Relaxed structures: RbNa2H3

Films of RbNa2H3 were cut with (010) or (100) faces. Each has the bulk's composition, and bare surfaces. Indices refer to the conventional cell of the ordered crystal (Immm). The in-plane lattice was held at the bulk's, and all atoms relaxed.

RbNa2H3 (Immm), relaxed in PBEsol (GPAW):
{"group": "Immm", "cell": {"a": 3.808, "b": 4.725, "c": 11.892}, "sites": [["H", "2c", 0, 0, 0.5], ["H", "4j", 0, 0.5, 0.2983], ["Na", "4i", 0, 0, 0.3115], ["Rb", "2a", 0, 0, 0]]}

The (010) surface of RbNa2H3 (Immm), 9.5 Å film, relaxed in HSE06 (VASP):
24
Lattice="12.0037 0 0 0 3.884 0 0 0 20.0876" pbc="T T F"
H 3.571 0 6.396
H 8.432 0 6.396
Na 2.194 1.942 6.476
Na 9.81 1.942 6.476
Rb 6.002 1.942 6.563
H 0 1.942 6.657
Rb 0 0 8.835
Na 3.719 0 8.847
H 6.002 0 8.795
Na 8.284 0 8.847
H 2.495 1.942 8.852
H 9.508 1.942 8.852
H 3.506 0 11.235
H 8.497 0 11.235
Na 2.282 1.942 11.24
Na 9.721 1.942 11.24
H 0 1.942 11.293
Rb 6.002 1.942 11.252
H 6.002 0 13.431
Rb 0 0 13.524
Na 3.808 0 13.612
Na 8.196 0 13.612
H 2.43 1.942 13.692
H 9.573 1.942 13.692

The (010) surface of RbNa2H3 (Immm), 9.5 Å film, relaxed in PBEsol (GPAW):
24
Lattice="11.8924 0 0 0 3.8076 0 0 0 20.0876" pbc="T T F"
H 3.567 0 6.413
H 8.326 0 6.413
Na 2.176 1.904 6.474
Na 9.716 1.904 6.474
Rb 5.946 1.904 6.58
H 0 1.904 6.672
Rb 0 0 8.846
Na 3.687 0 8.849
H 5.946 0 8.793
Na 8.206 0 8.849
H 2.434 1.904 8.856
H 9.458 1.904 8.856
H 3.512 0 11.232
H 8.38 0 11.232
Na 2.259 1.904 11.239
Rb 5.946 1.904 11.241
Na 9.633 1.904 11.239
H 0 1.904 11.295
H 5.946 0 13.415
Rb 0 0 13.508
Na 3.77 0 13.614
Na 8.122 0 13.614
H 2.38 1.904 13.674
H 9.513 1.904 13.674

The (010) surface of RbNa2H3 (Immm), 9.5 Å film, relaxed in r2SCAN (VASP):
24
Lattice="11.9423 0 0 0 3.8696 0 0 0 20.0876" pbc="T T F"
H 3.549 0 6.414
H 8.393 0 6.414
Na 2.186 1.935 6.5
Na 9.756 1.935 6.5
Rb 5.971 1.935 6.561
H 0 1.935 6.672
Na 3.699 0 8.839
H 5.971 0 8.794
Na 8.243 0 8.839
Rb 0 0 8.859
H 2.489 1.935 8.86
H 9.453 1.935 8.86
H 3.482 0 11.227
H 8.46 0 11.227
Na 2.272 1.935 11.249
Rb 5.971 1.935 11.229
Na 9.67 1.935 11.249
H 0 1.935 11.294
H 5.971 0 13.416
Rb 0 0 13.527
Na 3.785 0 13.588
Na 8.157 0 13.588
H 2.422 1.935 13.674
H 9.521 1.935 13.674

The (100) surface of RbNa2H3 (Immm), 7.6 Å film, relaxed in HSE06 (VASP):
24
Lattice="12.0037 0 0 0 4.7661 0 0 0 18.7111" pbc="T T F"
H 2.816 0 6.297
H 9.188 0 6.297
Na 2.155 2.383 6.423
Na 9.848 2.383 6.423
Rb 6.002 2.383 6.65
H 0 2.383 6.835
H 6.002 0 8.205
Rb 0 0 8.256
Na 3.743 0 8.371
Na 8.26 0 8.371
H 3.574 2.383 8.398
H 8.43 2.383 8.398
H 2.428 0 10.313
H 9.576 0 10.313
Na 2.259 2.383 10.34
Na 9.745 2.383 10.34
H 0 2.383 10.506
Rb 6.002 2.383 10.455
H 6.002 0 11.876
Rb 0 0 12.061
Na 3.846 0 12.288
Na 8.157 0 12.288
H 3.186 2.383 12.414
H 8.818 2.383 12.414

The (100) surface of RbNa2H3 (Immm), 7.6 Å film, relaxed in PBEsol (GPAW):
24
Lattice="11.8924 0 0 0 4.7249 0 0 0 18.7111" pbc="T T F"
H 2.82 0 6.305
H 9.073 0 6.305
Na 2.145 2.362 6.425
Na 9.747 2.362 6.425
Rb 5.946 2.362 6.677
H 0 2.362 6.875
H 5.946 0 8.23
Rb 0 0 8.292
Na 3.713 0 8.385
Na 8.18 0 8.385
H 3.561 2.362 8.406
H 8.331 2.362 8.406
H 2.385 0 10.305
H 9.508 0 10.305
Na 2.233 2.362 10.326
Na 9.659 2.362 10.326
Rb 5.946 2.362 10.419
H 0 2.362 10.481
H 5.946 0 11.836
Rb 0 0 12.035
Na 3.801 0 12.286
Na 8.091 0 12.286
H 3.127 2.362 12.406
H 8.766 2.362 12.406

The (100) surface of RbNa2H3 (Immm), 7.6 Å film, relaxed in r2SCAN (VASP):
24
Lattice="11.9423 0 0 0 4.7416 0 0 0 18.7111" pbc="T T F"
H 2.85 0 6.285
H 9.092 0 6.285
Na 2.153 2.371 6.422
Na 9.789 2.371 6.422
Rb 5.971 2.371 6.632
H 0 2.371 6.839
H 5.971 0 8.241
Rb 0 0 8.3
Na 3.723 0 8.376
Na 8.22 0 8.376
H 3.538 2.371 8.397
H 8.405 2.371 8.397
H 2.433 0 10.315
H 9.509 0 10.315
Na 2.248 2.371 10.335
Na 9.694 2.371 10.335
Rb 5.971 2.371 10.411
H 0 2.371 10.47
H 5.971 0 11.872
Rb 0 0 12.079
Na 3.818 0 12.289
Na 8.124 0 12.289
H 3.121 2.371 12.426
H 8.821 2.371 12.426
